Relaxed structures from a DFT study of these cases:
- an O vacancy with added NH near the interface of amorphous HfO2 on amorphous InGa3Zn2O8
- an O vacancy near the interface of amorphous HfO2 on amorphous InGa3Zn2O8

They can include metastable forms and reference structures, such as a clean host or a free molecule. Learned potentials proposed many of the starting structures, and made any amorphous part.

A periodic cell (Ga30HHf40In10NO159Zn20, charge +3, net moment 1 μB), relaxed in r2SCAN:
261
Lattice="11 0 0 0 11 0 0 0 25.96" pbc="T T T"
O 6.356 8.38 0.014
Ga 0.901 4.822 0.215
O 0.648 1.315 0.365
Ga 1.841 9.343 0.555
O 4.556 5.73 0.735
O 4.314 10.983 0.652
O 0.523 8.075 0.86
O 3.482 8.45 0.898
Zn 4.78 1.886 0.989
O 10.308 5.825 0.96
In 9.755 2.432 1.093
O 7.697 9.954 1.324
Zn 7.283 0.847 1.729
O 1.874 5.505 1.682
O 7.209 5.863 1.707
Zn 7.109 7.945 1.777
In 9.844 9.792 1.816
O 1.089 10.372 1.935
Ga 1.428 1.3 2.119
O 6.246 2.611 2.144
Zn 5.74 4.568 2.091
Ga 4.527 9.774 2.09
O 3.181 2.031 2.176
Ga 0.559 6.765 2.284
O 9.007 7.793 2.324
O 9.333 0.831 2.449
O 0.605 3.041 2.366
O 8.897 3.712 2.544
Ga 8.923 5.596 2.538
In 3.509 6.768 2.462
Zn 2.675 3.841 2.715
O 5.269 8.085 2.846
O 5.811 0.065 2.976
O 1.755 7.863 3.155
O 4.279 4.911 3.387
O 3.388 10.169 3.487
O 10.609 5.804 3.56
Zn 4.08 1.016 3.705
Zn 7.579 2.853 3.653
Ga 1.539 9.672 3.725
Ga 0.196 4.072 3.884
O 1.178 0.764 4.048
O 10.322 9.631 3.965
O 8.189 6.048 4.287
In 10.088 0.79 4.492
In 9.061 7.957 4.492
Ga 6.758 10.658 4.489
O 1.926 4.292 4.559
Ga 5.458 7.895 4.713
O 7.11 8.895 4.703
O 8.021 1.001 4.923
O 3.499 6.928 4.873
O 10.247 2.97 5.009
O 6.628 3.55 5.126
Ga 3.492 5.079 5.167
O 3.688 1.993 5.25
Ga 7.217 5.2 5.549
O 1.634 9.36 5.589
O 5.893 6.441 5.713
O 5.873 0.266 5.986
In 1.903 1.262 5.992
Ga 2.778 8.067 6.108
Zn 5.059 2.912 6.165
O 4.589 8.722 6.357
O 10.799 0.34 6.543
O 9.741 7.919 6.452
Zn 0.016 9.337 6.666
Ga 7.445 1.165 6.758
Ga 10.428 3.416 6.78
O 4.08 4.542 6.848
Ga 4.742 10.414 7.128
O 1.046 2.671 7.281
O 7.9 5.228 7.291
O 10.499 5.161 7.282
O 3.033 0.06 7.389
Zn 5.665 7.246 7.409
O 9.056 2.342 7.543
O 6.274 2.345 7.6
Ga 9.085 6.654 7.614
O 2.031 7.479 7.687
O 8.278 10.79 7.773
Ga 9.9 0.652 8.183
Zn 0.925 5.927 8.177
O 7.392 7.689 8.228
In 7.669 3.634 8.666
O 0.369 9.85 8.659
O 5.741 10.469 8.672
Ga 4.214 4.697 8.764
Ga 7.421 9.458 8.845
O 4.546 6.684 8.888
Ga 2.178 10.368 8.871
Zn 1.806 2.659 8.961
Zn 5.416 1.601 9.224
O 3.773 2.909 9.194
O 10.179 6.931 9.195
Ga 2.841 7.438 9.418
O 2.369 5.51 9.528
O 5.999 4.636 9.642
O 3.44 9.22 9.573
O 1.93 0.807 9.949
O 9.882 1.067 10.016
Ga 10.689 8.692 9.983
O 7.145 2.082 10.092
O 8.913 9.362 10.113
In 6.281 6.662 10.215
O 8.85 4.175 10.436
O 6.369 8.833 10.489
Ga 9.53 5.899 10.649
O 1.329 7.856 10.595
Ga 4.847 9.957 10.648
O 1.155 3.21 10.691
O 4.786 0.786 10.846
Ga 8.284 0.96 10.999
Zn 0.472 0.387 11.075
O 8.123 6.871 11.194
In 3.205 2.049 11.267
Ga 1.827 4.914 11.27
Zn 7.169 3.503 11.551
O 10.98 5.382 11.635
Ga 7.915 8.82 11.651
In 10.301 3.127 11.822
O 3.433 4.072 11.778
O 0.012 9.585 11.846
O 5.057 6.671 11.935
O 7.617 10.7 12.149
O 4.481 9.486 12.4
O 8.257 2.116 12.534
Ga 1.093 8.076 12.483
Ga 4.688 5.053 12.599
O 10.84 1.249 12.674
O 2.062 6.333 12.819
O 2.589 1.01 12.949
O 6.155 4.027 13.049
Zn 5.623 8.138 13.155
O 0.918 3.625 13.362
O 10.557 7.413 13.428
O 7.534 8.279 13.358
Zn 10.221 10.496 13.371
Zn 3.304 10.309 13.578
N 9.282 4.171 13.666
Hf 0.265 5.502 13.81
Hf 7.21 0.786 14.014
O 2.049 8.648 14.046
Hf 1.267 1.827 14.22
O 4.235 5.166 14.456
Zn 9.002 7.741 14.481
O 8.751 10.626 14.626
Hf 3.141 6.942 14.692
O 5.379 1.832 14.763
H 7.386 5.708 14.874
O 4.934 7.857 14.952
Hf 5.566 3.804 15.074
O 0.393 10.92 15.091
O 6.101 10.467 15.242
O 1.637 5.69 15.302
O 8.029 2.045 15.399
O 10.584 2.316 15.351
O 7.233 5.024 15.537
O 10.096 5.648 15.525
O 3.081 10.644 15.486
O 2.487 2.6 15.601
Hf 9.225 3.799 15.875
Hf 9.638 0.747 16.078
O 8.025 7.784 16.128
Hf 1.451 9.485 16.18
Hf 4.68 0.562 16.302
Hf 6.2 8.718 16.381
O 2.634 7.698 16.563
O 10.914 7.995 16.656
Hf 0.678 6.125 17.042
O 5.475 3.915 17.065
O 0.079 3.957 17.12
Hf 1.956 3.049 17.41
O 10.154 10.315 17.471
O 5.488 7.177 17.586
O 4.814 9.76 17.563
O 6.08 1.145 17.672
O 8.447 4.268 17.659
Hf 9.136 8.437 17.793
O 3.586 1.797 17.903
O 9.475 1.818 17.854
Hf 6.838 5.598 17.867
O 7.462 9.623 17.911
O 2.151 10.014 17.913
O 2.272 4.967 17.99
Hf 3.636 8.094 18.401
O 1.053 1.602 18.514
O 8.225 6.814 18.715
Hf 5.36 2.774 18.831
Hf 10.058 3.613 18.927
O 10.751 5.734 18.879
O 1.664 7.541 19.018
Hf 10.239 0.423 19.191
Hf 6.599 10.988 19.312
Hf 2.761 0.411 19.358
O 6.114 4.737 19.459
O 10.143 8.393 19.57
O 3.846 6.465 19.685
O 7.021 2.079 19.841
Hf 1.812 5.657 19.934
O 4.737 0.904 19.999
O 3.436 9.424 20.039
O 8.518 10.787 20.115
O 0.844 3.831 20.176
O 8.862 4.498 20.249
O 0.859 10.73 20.216
O 9.956 2.061 20.441
O 4.236 3.41 20.425
Hf 9.481 6.462 20.463
Hf 0.941 8.738 20.573
O 6.252 9.759 20.957
O 2.422 1.581 21.092
Hf 4.752 5.311 21.189
O 0.425 6.735 21.289
O 8.109 7.669 21.335
Hf 7.642 3.267 21.351
Hf 0.627 2.291 21.531
O 2.68 5.553 21.754
Hf 8.206 9.612 21.825
Hf 4.45 9.027 21.858
Hf 4.248 1.995 22.017
O 6.649 4.891 22.007
O 5.347 7.165 22.014
O 10.351 9.422 21.973
O 2.349 8.397 22.104
O 6.256 2.131 22.52
O 9.152 5.659 22.451
O 4.259 10.943 22.511
O 4.269 3.96 22.905
O 8.73 2.799 22.972
Hf 7.275 6.659 22.953
O 0.504 3.486 23.104
Hf 1.68 6.74 23.098
O 0.486 0.927 23.208
O 7.267 8.695 23.499
O 8.747 10.751 23.498
Hf 10.751 10.142 23.782
Hf 9.68 4.379 23.905
O 3.198 1.698 24.006
O 0.4 8.185 23.997
O 4.33 8.904 24.012
Hf 7.117 2.179 24.423
O 3.155 6.351 24.411
O 0.355 5.772 24.525
O 5.842 5.953 24.475
Hf 3.949 10.841 24.549
O 6.097 0.289 24.664
Hf 1.298 2.177 24.662
O 8.539 6.508 24.721
Hf 4.174 4.467 24.796
O 1.934 10.272 24.941
O 8.074 3.878 25.118
Hf 7.545 9.963 25.125
O 5.449 2.983 25.404
Hf 10.231 7.333 25.407
Hf 4.677 7.442 25.364
O 10.71 3.479 25.526
O 2.365 3.808 25.476
O 9.639 9.402 25.521
Zn 7.238 5.451 25.815
O 8.204 1.215 25.91

A periodic cell (Ga30HHf40In10NO159Zn20, charge +3, net moment 1 μB), relaxed in r2SCAN:
261
Lattice="11 0 0 0 11 0 0 0 25.96" pbc="T T T"
O 6.305 8.438 0.041
Ga 0.86 4.845 0.193
O 0.61 1.33 0.397
Ga 1.807 9.361 0.554
O 4.303 -0.001 0.658
O 4.531 5.752 0.741
O 0.442 8.133 0.889
O 3.442 8.461 0.904
Zn 4.75 1.909 0.968
O 10.263 5.85 0.967
In 9.747 2.423 1.101
O 7.647 9.995 1.291
Zn 7.237 0.878 1.705
O 1.834 5.523 1.664
O 7.19 5.856 1.689
Zn 7.077 7.925 1.761
In 9.838 9.789 1.801
O 1.091 10.388 1.951
Ga 1.418 1.306 2.136
O 6.223 2.613 2.136
Zn 5.714 4.571 2.067
Ga 4.508 9.779 2.081
O 3.166 2.041 2.177
Ga 0.533 6.779 2.28
O 8.951 7.835 2.312
O 9.3 0.806 2.447
O 0.589 3.042 2.39
O 8.886 3.703 2.545
Ga 8.906 5.586 2.514
In 3.487 6.769 2.452
Zn 2.631 3.854 2.695
O 5.256 8.088 2.835
O 5.805 0.073 2.974
O 1.741 7.861 3.155
O 4.254 4.897 3.365
O 3.386 10.17 3.496
Zn 7.559 2.853 3.641
O 10.585 5.816 3.559
Zn 4.076 1.025 3.695
Ga 1.536 9.67 3.727
Ga 0.173 4.083 3.897
O 10.319 9.618 3.965
O 1.17 0.761 4.065
O 8.166 6.053 4.251
In 10.085 0.774 4.495
In 9.048 7.951 4.482
Ga 6.752 10.651 4.479
O 1.905 4.304 4.561
Ga 5.451 7.884 4.696
O 7.101 8.888 4.702
O 8.027 0.976 4.933
O 3.504 6.913 4.856
O 10.234 2.964 5.018
O 6.606 3.55 5.103
Ga 3.492 5.059 5.144
O 3.686 1.981 5.255
Ga 7.217 5.191 5.52
O 1.631 9.339 5.59
O 5.906 6.44 5.706
O 5.878 0.242 5.988
In 1.911 1.24 6.002
Ga 2.778 8.044 6.094
Zn 5.068 2.889 6.164
O 4.583 8.704 6.337
O 9.723 7.899 6.456
O 10.814 0.309 6.554
Zn 0.018 9.304 6.669
Ga 7.461 1.111 6.766
Ga 10.431 3.377 6.792
O 4.081 4.531 6.824
Ga 4.748 10.387 7.125
O 7.961 5.184 7.232
O 1.056 2.655 7.294
O 10.541 5.13 7.297
O 3.039 0.031 7.395
Zn 5.661 7.25 7.387
O 9.074 2.286 7.548
O 6.302 2.309 7.582
Ga 9.137 6.592 7.601
O 2.035 7.438 7.673
O 8.301 10.737 7.791
Zn 1.037 5.819 8.11
Ga 9.922 0.609 8.195
O 7.391 7.61 8.288
In 7.685 3.612 8.628
Ga 4.243 4.687 8.732
O 0.372 9.799 8.677
O 5.76 10.353 8.651
Ga 7.44 9.405 8.837
O 4.535 6.691 8.855
Ga 2.181 10.345 8.876
Zn 1.83 2.632 8.97
Zn 5.428 1.62 9.209
O 3.788 2.915 9.174
O 10.142 6.91 9.228
Ga 2.838 7.412 9.415
O 6.035 4.67 9.538
O 2.4 5.476 9.531
O 3.427 9.189 9.592
O 1.928 0.782 9.948
O 9.892 0.986 10.033
Ga 10.718 8.649 10.024
O 7.128 2.158 10.124
In 6.28 6.681 10.152
O 8.926 9.263 10.165
O 9.038 4.05 10.294
O 6.442 8.829 10.519
Ga 9.665 5.754 10.59
O 1.338 7.795 10.611
Ga 4.856 9.924 10.632
O 1.242 3.161 10.735
O 4.788 0.741 10.764
Ga 8.31 1.106 11.013
Zn 0.488 0.348 11.092
In 3.261 2.015 11.253
Ga 1.911 4.877 11.295
O 8.063 6.321 11.302
Zn 7.331 3.648 11.536
O 0.065 5.313 11.662
Ga 7.891 9.141 11.704
O 3.513 4.038 11.787
In 10.411 3.101 11.887
O 5.076 6.675 11.866
O 0.054 9.556 11.868
H 7.981 6.851 12.167
O 7.588 10.876 12.207
O 4.609 9.44 12.389
O 8.435 2.245 12.511
Ga 1.142 8.034 12.503
Ga 4.761 5.056 12.568
O 10.952 1.212 12.734
O 2.129 6.303 12.849
O 2.752 0.928 12.948
O 6.295 4.158 12.999
O 7.704 8.013 13.109
Zn 5.7 8.051 13.155
O 1.052 3.597 13.414
O 10.603 7.355 13.4
Zn 10.343 10.423 13.452
Zn 3.479 10.223 13.623
N 9.447 4.196 13.768
Hf 0.356 5.483 13.856
O 2.113 8.626 14.047
Hf 7.306 0.872 14.13
Hf 1.427 1.771 14.171
O 4.362 5.27 14.422
Zn 9.035 7.456 14.569
O 5.611 2.055 14.722
Hf 3.22 6.949 14.729
O 8.872 10.697 14.662
O 4.972 7.97 14.937
Hf 5.826 4.053 15.078
O 0.54 10.901 15.068
O 6.112 10.636 15.264
O 8.3 2.114 15.41
O 1.708 5.667 15.379
O 2.843 2.342 15.543
O 10.127 5.778 15.537
O 3.284 10.549 15.529
O 0.056 2.348 15.661
O 7.406 5.05 15.69
Hf 9.219 3.931 15.992
Hf 9.839 0.824 16.111
Hf 4.544 0.992 16.143
O 8.003 7.965 16.07
Hf 1.552 9.474 16.178
Hf 6.177 8.875 16.439
O 2.717 7.702 16.597
O 10.981 8.05 16.654
O 5.406 3.963 17.047
Hf 0.741 6.197 17.123
Hf 1.801 3.005 17.192
O 0.005 4.132 17.179
O 5.51 7.191 17.539
O 10.183 10.364 17.473
O 5.926 1.212 17.603
Hf 9.148 8.49 17.742
O 8.463 4.26 17.81
Hf 6.858 5.609 17.822
O 9.489 1.844 17.878
O 3.486 1.901 17.913
O 4.945 9.72 17.914
O 7.515 9.712 17.88
O 2.149 10.091 17.9
O 2.238 4.833 18.031
Hf 3.705 8.078 18.445
O 1.015 1.737 18.522
O 8.265 6.852 18.654
Hf 5.272 2.847 18.814
Hf 10.085 3.646 19.003
O 10.779 5.772 18.951
O 1.672 7.499 18.97
Hf 10.106 0.417 19.233
Hf 6.424 10.96 19.216
Hf 2.691 0.493 19.335
O 6.118 4.744 19.461
O 10.16 8.451 19.536
O 3.862 6.463 19.687
O 6.921 2.086 19.792
O 4.636 0.936 19.992
Hf 1.808 5.619 19.954
O 3.264 9.418 20.089
O 8.389 10.808 20.096
O 0.791 10.789 20.192
O 0.776 3.878 20.337
O 8.89 4.543 20.341
O 4.186 3.457 20.446
O 9.894 2.064 20.464
Hf 9.485 6.529 20.47
Hf 0.99 8.776 20.519
O 6.15 9.765 20.917
O 2.371 1.6 21.122
Hf 4.754 5.336 21.206
Hf 7.575 3.28 21.278
O 0.429 6.803 21.285
O 8.053 7.703 21.307
Hf 0.571 2.259 21.559
O 2.677 5.614 21.775
Hf 8.116 9.648 21.783
Hf 4.387 9.059 21.867
O 10.283 9.462 21.94
Hf 4.202 2.022 22.01
O 6.645 4.924 22.017
O 5.302 7.197 22.025
O 2.293 8.457 22.164
O 6.216 2.16 22.505
O 9.157 5.775 22.525
O 4.228 10.973 22.523
O 8.693 2.82 22.911
O 4.244 3.985 22.916
Hf 7.244 6.705 22.956
O 0.489 3.47 23.137
Hf 1.634 6.786 23.097
O 0.441 0.932 23.243
O 7.167 8.748 23.467
O 8.677 10.784 23.471
Hf 10.674 10.15 23.747
Hf 9.68 4.357 23.844
O 3.169 1.727 24.022
O 0.343 8.214 24.006
O 4.295 8.933 24.024
Hf 7.088 2.219 24.389
O 3.102 6.381 24.44
O 0.305 5.797 24.53
O 5.794 5.986 24.474
Hf 3.919 10.87 24.556
O 6.067 0.339 24.665
Hf 1.273 2.176 24.686
Hf 4.133 4.492 24.797
O 8.425 6.679 24.776
O 8.049 3.934 25.046
O 1.919 10.308 24.959
Hf 7.5 9.988 25.083
O 5.431 3.024 25.405
Hf 10.173 7.356 25.407
Hf 4.632 7.464 25.355
O 10.668 3.495 25.53
O 2.33 3.821 25.488
O 9.585 9.445 25.509
Zn 7.21 5.476 25.789
O 8.171 1.267 25.913

A periodic cell (Ga30HHf40In10NO159Zn20, charge +3, net moment 1 μB), relaxed in r2SCAN:
261
Lattice="11 0 0 0 11 0 0 0 25.96" pbc="T T T"
O 6.322 8.413 0.033
Ga 0.874 4.845 0.206
O 0.617 1.33 0.378
Ga 1.825 9.361 0.555
O 4.539 5.75 0.739
O 4.301 10.995 0.66
O 0.479 8.119 0.874
O 3.46 8.462 0.904
Zn 4.766 1.903 0.976
O 10.288 5.852 0.961
In 9.75 2.433 1.098
O 7.678 9.975 1.318
Zn 7.263 0.865 1.714
O 1.857 5.526 1.673
O 7.204 5.872 1.7
Zn 7.103 7.949 1.769
In 9.85 9.801 1.807
O 1.101 10.392 1.943
Ga 1.429 1.314 2.12
O 6.246 2.615 2.136
Zn 5.739 4.574 2.083
Ga 4.523 9.779 2.084
O 3.18 2.045 2.172
Ga 0.555 6.787 2.28
O 8.987 7.823 2.315
O 9.328 0.827 2.45
O 0.609 3.054 2.375
O 8.904 3.72 2.546
Ga 8.924 5.603 2.522
In 3.505 6.772 2.466
Zn 2.661 3.856 2.704
O 5.271 8.093 2.838
O 5.818 0.076 2.967
O 1.758 7.875 3.153
O 4.278 4.902 3.373
O 3.403 10.174 3.496
Zn 7.586 2.855 3.639
O 10.61 5.823 3.557
Zn 4.085 1.028 3.694
Ga 1.551 9.684 3.726
Ga 0.203 4.092 3.887
O 10.339 9.634 3.963
O 1.198 0.772 4.054
O 8.195 6.064 4.266
In 10.113 0.795 4.489
In 9.077 7.962 4.487
Ga 6.778 10.664 4.469
O 1.932 4.303 4.566
Ga 5.478 7.896 4.697
O 7.127 8.901 4.692
O 8.049 0.997 4.918
O 3.514 6.914 4.857
O 10.276 2.973 5.015
O 6.635 3.564 5.098
O 3.705 1.996 5.248
Ga 3.515 5.063 5.161
Ga 7.236 5.204 5.529
O 1.657 9.353 5.588
O 5.916 6.446 5.701
O 5.9 0.266 5.97
In 1.931 1.256 6.001
Zn 5.096 2.896 6.15
Ga 2.797 8.052 6.091
O 4.609 8.71 6.333
O 9.762 7.916 6.449
O 10.844 0.341 6.538
Zn 0.039 9.336 6.658
Ga 7.491 1.131 6.753
Ga 10.483 3.404 6.783
O 4.126 4.532 6.837
Ga 4.771 10.399 7.1
O 1.089 2.661 7.317
O 7.945 5.222 7.26
O 10.548 5.153 7.277
O 3.07 0.052 7.389
Zn 5.692 7.255 7.391
O 9.123 2.322 7.544
O 6.336 2.339 7.567
Ga 9.143 6.629 7.604
O 2.086 7.452 7.681
O 8.343 10.78 7.775
Ga 9.967 0.643 8.195
Zn 0.976 5.915 8.175
O 7.425 7.663 8.24
In 7.74 3.616 8.619
O 0.419 9.837 8.645
O 5.795 10.425 8.62
Ga 4.279 4.674 8.75
Ga 7.47 9.448 8.839
O 4.607 6.65 8.878
Ga 2.228 10.349 8.872
Zn 1.835 2.637 9.003
Zn 5.498 1.541 9.167
O 3.826 2.896 9.175
O 10.233 6.91 9.193
Ga 2.902 7.417 9.409
O 2.423 5.483 9.523
O 3.5 9.196 9.555
O 6.085 4.606 9.651
O 1.993 0.773 9.974
O 9.989 1.052 10.038
O 7.238 2.017 10.037
Ga 10.736 8.681 9.969
O 8.962 9.358 10.097
In 6.387 6.669 10.158
O 8.934 4.145 10.383
O 6.46 8.86 10.497
Ga 9.605 5.856 10.645
O 1.379 7.832 10.574
Ga 4.898 9.928 10.648
O 4.89 0.754 10.798
O 1.28 3.156 10.793
Ga 8.377 0.941 10.989
Zn 0.548 0.355 11.128
In 3.337 2.041 11.212
O 8.206 6.845 11.193
Ga 1.924 4.906 11.268
Zn 7.246 3.484 11.4
O 0.045 5.268 11.631
Ga 8.004 8.806 11.66
O 3.549 4.064 11.785
O 0.026 9.557 11.81
In 10.399 3.065 11.914
O 5.152 6.723 11.857
O 7.815 10.712 12.232
O 4.536 9.436 12.379
O 8.395 2.171 12.473
Ga 1.111 8.047 12.454
Ga 4.716 5.162 12.569
O 0.019 1.2 12.8
O 2.085 6.281 12.787
O 2.885 1.02 12.935
O 6.267 4.136 12.948
Zn 5.712 8.131 13.155
O 10.585 7.372 13.367
O 7.618 8.271 13.362
Zn 10.196 10.382 13.384
H 6.928 4.633 13.466
O 0.87 3.509 13.615
N 9.186 4.415 13.593
Zn 3.416 10.241 13.603
Hf 0.276 5.462 13.787
O 2.091 8.655 13.977
Hf 7.4 0.843 14.075
Hf 1.548 1.663 14.231
O 4.245 5.317 14.353
Zn 8.973 7.506 14.502
Hf 3.125 7.018 14.695
O 8.824 10.673 14.78
O 5.719 1.955 14.856
O 4.913 7.952 14.921
O 0.392 10.715 14.936
O 6.113 10.524 15.189
O 8.554 2.149 15.275
O 1.599 5.759 15.309
Hf 5.038 3.774 15.359
O 9.947 5.767 15.434
O 2.971 10.862 15.416
O 3.116 2.783 15.499
O 6.896 4.828 15.673
Hf 8.761 4.095 15.831
O 0.634 1.872 16.032
Hf 9.922 0.81 16.131
O 7.98 7.802 16.145
Hf 1.394 9.464 16.22
Hf 4.687 0.607 16.264
Hf 6.19 8.77 16.348
O 2.674 7.811 16.542
O 10.88 7.981 16.677
O 10.844 4.009 16.979
Hf 0.503 6.032 17.003
Hf 1.865 2.955 17.231
O 5.056 4.052 17.283
O 4.778 9.845 17.483
O 10.199 10.327 17.486
O 5.438 7.26 17.591
O 6.013 1.245 17.671
O 8.324 4.285 17.746
Hf 9.074 8.459 17.788
O 3.47 1.764 17.892
O 9.477 1.786 17.893
Hf 6.698 5.612 17.872
O 7.425 9.676 17.909
O 2.098 10.093 17.909
O 2.061 4.871 17.952
Hf 3.61 8.135 18.405
O 1.021 1.796 18.713
O 8.148 6.828 18.699
Hf 5.234 2.79 18.909
Hf 10.039 3.615 18.898
O 10.686 5.756 18.876
O 1.646 7.581 19.036
Hf 6.541 0.032 19.3
Hf 10.165 0.429 19.256
Hf 2.69 0.472 19.377
O 6.082 4.723 19.521
O 3.802 6.429 19.615
O 10.079 8.406 19.569
O 6.953 2.088 19.861
Hf 1.76 5.672 19.898
O 4.67 0.944 20.006
O 3.448 9.458 20.018
O 8.447 10.803 20.123
O 0.816 10.737 20.218
O 0.708 3.939 20.301
O 8.841 4.496 20.251
O 9.88 2.07 20.47
O 4.127 3.439 20.474
Hf 9.42 6.465 20.454
Hf 0.875 8.742 20.569
O 6.2 9.795 20.941
O 2.375 1.583 21.164
Hf 4.703 5.343 21.191
Hf 7.597 3.299 21.335
O 0.369 6.763 21.286
O 8.055 7.684 21.337
Hf 0.58 2.331 21.516
O 2.64 5.606 21.73
Hf 8.14 9.626 21.825
Hf 4.409 9.065 21.851
O 6.599 4.916 22.03
O 5.292 7.196 21.995
O 10.284 9.447 21.968
Hf 4.189 2.03 22.065
O 2.309 8.434 22.09
O 6.205 2.168 22.536
O 9.1 5.677 22.463
O 4.236 10.971 22.53
O 4.215 4.002 22.928
O 8.684 2.817 22.967
Hf 7.231 6.676 22.954
O 0.469 3.491 23.129
Hf 1.647 6.771 23.083
O 0.435 0.948 23.227
O 7.193 8.724 23.494
O 8.691 10.774 23.494
Hf 10.697 10.166 23.77
Hf 9.659 4.381 23.889
O 3.172 1.721 24.035
O 0.369 8.215 23.992
O 4.294 8.924 24.017
Hf 7.09 2.208 24.415
O 3.114 6.38 24.419
O 0.322 5.797 24.519
O 5.807 5.987 24.478
Hf 3.921 10.857 24.561
O 6.071 0.32 24.678
Hf 1.262 2.187 24.665
O 8.493 6.58 24.729
Hf 4.136 4.495 24.816
O 1.915 10.297 24.95
O 8.05 3.91 25.108
Hf 7.511 9.983 25.113
O 5.427 3.017 25.41
Hf 10.203 7.356 25.401
Hf 4.642 7.467 25.359
O 10.68 3.5 25.536
O 2.333 3.824 25.486
O 9.605 9.429 25.515
Zn 7.215 5.479 25.803
O 8.183 1.24 25.918
